Relaxed structures: Pnma TiSi(001) on Cmcm Al2TiO5(011)

2 cells of TiSi(001) on 1 of Al2TiO5(011), with [010] along [100]; the film is strained by +3.2% and −1.0% in the plane and −0.4% along its normal. The learned potential PET-MAD placed the film on the substrate, for up to three pairs of terminations. DFT then relaxed up to 6 Å on each side of the interface, with the rest of the substrate held and the rest of the film rigid, and the same atoms of each slab alone.

The interface (24 Al, 60 O, 20 Si and 32 Ti atoms), relaxed in r2SCAN+rVV10:
136
Lattice="3.5901 0 0 0 13.4145 0 0 0 46.08" pbc="T T F"
O 1.794 4.045 6.91
O 3.587 6.418 7.253
Ti 3.589 4.654 7.41
Al 1.795 2.239 7.639
O 0 2.455 7.657
O 1.794 0.435 7.826
Al 3.589 7.832 8.326
O 3.589 9.707 8.377
O 1.793 8.042 8.605
Al 1.794 9.977 8.926
O 3.589 4.511 9.194
Ti 1.794 0.113 9.538
O 1.795 2.381 9.494
O 1.794 11.673 9.601
Al 3.59 2.61 9.731
O 0 0.663 10.171
O 0 7.181 10.184
Ti 1.796 7.689 10.723
O 1.794 9.512 10.719
Al 0 5.22 10.857
O 1.795 5.596 11.075
O 0 3.41 11.35
Al 1.795 11.203 11.487
O 1.794 13.104 11.825
O 3.59 11.371 11.898
Al 3.589 13.339 12.228
O 1.795 7.673 12.517
O 0 5.478 12.788
Al 1.795 5.852 13.033
O 0 1.543 13.113
Ti 0 3.376 13.163
O 1.795 10.405 13.496
O 1.795 3.897 13.702
Ti 0 10.926 14.035
O 0 12.759 14.084
Al 1.795 8.45 14.164
O 0 8.825 14.41
O 1.795 6.629 14.681
Al 0 0.966 14.916
O 1.795 1.199 15.298
O 0 2.931 15.251
Al 1.795 3.164 15.634
O 0 10.915 15.868
O 1.795 8.72 16.14
Al 0 9.095 16.385
O 1.795 4.785 16.465
Ti 1.795 6.619 16.515
O 0 0.233 16.847
O 0 7.14 17.054
Ti 1.795 0.754 17.386
O 1.795 2.587 17.436
Al 0 11.693 17.516
O 1.795 12.067 17.762
O 0 9.872 18.033
Al 1.795 4.209 18.268
O 1.795 6.174 18.603
O 0 4.442 18.65
Al 0 6.407 18.985
O 1.795 0.744 19.22
O 0 11.963 19.492
Al 1.795 12.337 19.737
O 0 8.028 19.817
Ti 0 9.861 19.867
O 1.795 3.476 20.199
O 1.795 10.383 20.406
Ti 0 3.997 20.738
O 0 5.83 20.788
Al 1.795 1.521 20.868
O 0 1.895 21.113
O 1.808 13.114 21.374
Al 3.583 7.445 21.664
O 0.004 9.411 21.981
O 1.787 7.682 22.066
Al 1.8 9.616 22.37
O 0.003 3.962 22.559
O 1.81 1.773 22.835
Al 0.014 2.15 23.095
O 1.846 11.274 23.14
Ti 1.851 13.111 23.183
O 3.566 6.771 23.642
O 0.059 0.184 23.736
Al 3.549 4.727 24.178
Ti 1.766 7.267 24.239
O 1.841 9.094 24.245
O 1.758 5.128 24.382
O 3.52 2.879 24.742
Al 1.899 10.779 24.921
O 1.91 12.685 25.292
O 0.104 10.989 25.385
Al 0.112 12.856 25.631
O 3.544 4.973 26.044
O 1.695 7.116 26.131
Al 1.748 5.258 26.289
O 0.465 1.01 26.522
Ti 3.568 2.84 26.611
O 1.74 3.496 26.987
Ti 1.608 7.352 28.123
Ti 1.358 0.424 28.24
Si 3.247 12.06 28.334
Si 3.405 5.66 28.49
Ti 1.603 4.009 29.176
Si 3.355 8.875 29.186
Si 3.324 2.092 29.327
Ti 1.512 10.753 29.505
Si 1.558 8.309 30.732
Ti 3.339 13.127 30.709
Si 1.535 1.557 30.776
Ti 3.355 6.499 30.802
Si 1.556 4.899 31.74
Si 1.549 11.634 31.83
Ti 3.345 3.044 31.866
Ti 3.346 9.776 31.855
Ti 1.554 7.35 33.147
Ti 1.547 0.652 33.162
Si 3.347 5.492 33.253
Si 3.347 12.199 33.253
Si 3.347 2.137 34.281
Si 3.347 8.844 34.281
Ti 1.551 3.987 34.37
Ti 1.551 10.695 34.37
Si 1.551 1.544 35.712
Ti 3.346 6.402 35.652
Si 1.551 8.252 35.712
Ti 3.346 13.109 35.652
Ti 3.345 3.057 36.812
Si 1.55 4.917 36.763
Ti 3.345 9.764 36.812
Si 1.55 11.624 36.763
Ti 1.549 0.676 38.092
Ti 1.549 7.383 38.092
Si 3.345 5.487 38.312
Si 3.345 12.194 38.312
Ti 1.549 3.764 39.127
Ti 1.549 10.472 39.127
Si 3.344 2.048 39.235
Si 3.344 8.755 39.235

The strained slab of Pnma TiSi(001) alone (20 Si and 20 Ti atoms), relaxed in r2SCAN+rVV10:
40
Lattice="3.5901 0 0 0 13.4145 0 0 0 24" pbc="T T F"
Si 3.439 5.321 6.503
Si 3.439 12.028 6.503
Ti 1.644 0.323 6.611
Ti 1.644 7.03 6.611
Si 3.439 2.017 7.421
Si 3.439 8.724 7.421
Ti 1.644 3.956 7.685
Ti 1.644 10.664 7.685
Ti 3.439 6.342 8.941
Ti 3.439 13.049 8.941
Si 1.644 1.489 8.994
Si 1.644 8.196 8.994
Ti 3.439 2.975 10.082
Si 1.644 4.833 10.05
Ti 3.439 9.683 10.082
Si 1.644 11.54 10.05
Ti 1.644 0.569 11.398
Ti 1.644 7.276 11.398
Si 3.439 5.423 11.487
Si 3.439 12.13 11.487
Si 3.44 2.068 12.515
Si 3.44 8.775 12.515
Ti 1.644 3.918 12.604
Ti 1.644 10.625 12.604
Si 1.643 1.475 13.946
Ti 3.439 6.332 13.886
Si 1.643 8.182 13.946
Ti 3.439 13.039 13.886
Ti 3.438 2.987 15.047
Si 1.643 4.848 14.997
Ti 3.438 9.695 15.047
Si 1.643 11.555 14.997
Ti 1.642 0.606 16.326
Ti 1.642 7.314 16.326
Si 3.438 5.417 16.547
Si 3.438 12.124 16.547
Ti 1.642 3.695 17.361
Ti 1.642 10.402 17.361
Si 3.437 1.978 17.469
Si 3.437 8.686 17.469
